Relaxed structures: In0.5Ga0.5As/In0.1875Al0.75Ga0.0625As0.625Sb0.375 on InP(001)

Each layer is strained to the substrate's lattice, and an alloy is one quasirandom cell.

A superlattice of the two layers (Al17As39Ga14In17Sb9), relaxed in r2SCAN:
96
Lattice="8.3226 0 0 0 8.3226 0 0 0 35.4094" pbc="T T T"
Ga 4.156 4.193 0.563
Ga 4.18 8.283 0.584
Ga 8.32 4.212 0.688
In 8.285 8.272 0.814
As 2.11 4.192 1.968
As 6.205 4.244 2.01
As 2.239 8.303 2.091
As 6.063 8.229 2.18
In 2.152 2.126 3.576
In 6.178 2.127 3.588
In 2.144 6.205 3.623
Ga 6.171 6.185 3.551
As 8.197 6.235 4.949
As 0.006 2.075 5.064
As 4.286 6.125 5.131
As 4.162 2.193 5.243
Ga 4.206 4.196 6.642
In 8.283 4.193 6.587
In 4.203 8.287 6.63
In 8.273 8.278 6.589
As 2.177 4.266 8.017
As 6.149 4.16 8.141
As 2.067 8.21 8.127
As 6.25 0.005 8.251
In 2.113 2.112 9.53
Ga 2.117 6.2 9.521
Ga 6.215 6.211 9.54
Ga 6.208 2.116 9.557
As 0.007 6.129 10.838
As 8.22 2.196 10.945
As 4.164 6.241 10.948
As 4.265 2.073 11.054
In 8.301 8.29 12.326
Ga 4.198 4.191 12.355
Ga 8.282 4.2 12.355
Ga 4.199 8.285 12.382
As 2.085 4.154 13.646
As 2.168 0.014 13.755
As 6.232 4.269 13.783
As 6.171 8.209 13.849
In 2.108 2.123 15.298
In 6.226 2.089 15.272
In 2.103 6.207 15.253
Ga 6.216 6.228 15.295
As 8.239 6.161 16.716
As 8.314 2.162 16.844
As 4.242 6.247 16.778
As 4.182 2.068 16.896
Al 4.248 4.19 18.137
Al 8.234 4.2 18.203
Al 4.179 8.289 18.204
In 0.017 8.283 18.285
As 6.198 4.272 19.591
Sb 2.129 4.186 19.692
As 6.115 8.227 19.679
As 2.24 8.302 19.736
In 6.142 2.111 21.087
Al 6.111 6.23 21.093
Ga 2.233 1.991 21.173
Al 2.239 6.348 21.222
Sb 0.086 2.109 22.645
Sb 8.298 6.212 22.566
As 4.215 6.274 22.696
As 4.122 2.049 22.754
Al 4.156 4.17 24.04
Al 0.023 4.185 24.207
Al 4.245 8.315 24.17
In 8.206 8.297 24.354
Sb 2.141 4.174 25.735
Sb 6.197 4.155 25.707
As 6.078 0 25.834
Sb 2.192 8.318 25.836
Al 6.19 2 27.257
Al 6.183 6.318 27.253
Al 2.112 2.111 27.371
Al 2.112 6.217 27.369
As 8.277 2.138 28.629
As 8.286 6.184 28.607
As 4.193 2.058 28.73
As 4.175 6.265 28.72
Al 4.256 4.168 30.02
Al 8.214 4.173 30.043
Al 4.155 8.317 30.13
In 0.023 8.311 30.179
Sb 2.109 4.151 31.533
As 6.205 4.258 31.469
As 6.118 8.234 31.571
As 2.221 0.017 31.663
In 6.133 2.11 32.989
Al 6.107 6.222 32.969
Ga 2.212 2.03 33.105
Al 2.22 6.314 33.059
Sb 8.301 6.2 34.429
As 4.185 6.24 34.533
Sb 0.06 2.126 34.571
As 4.119 2.075 34.653
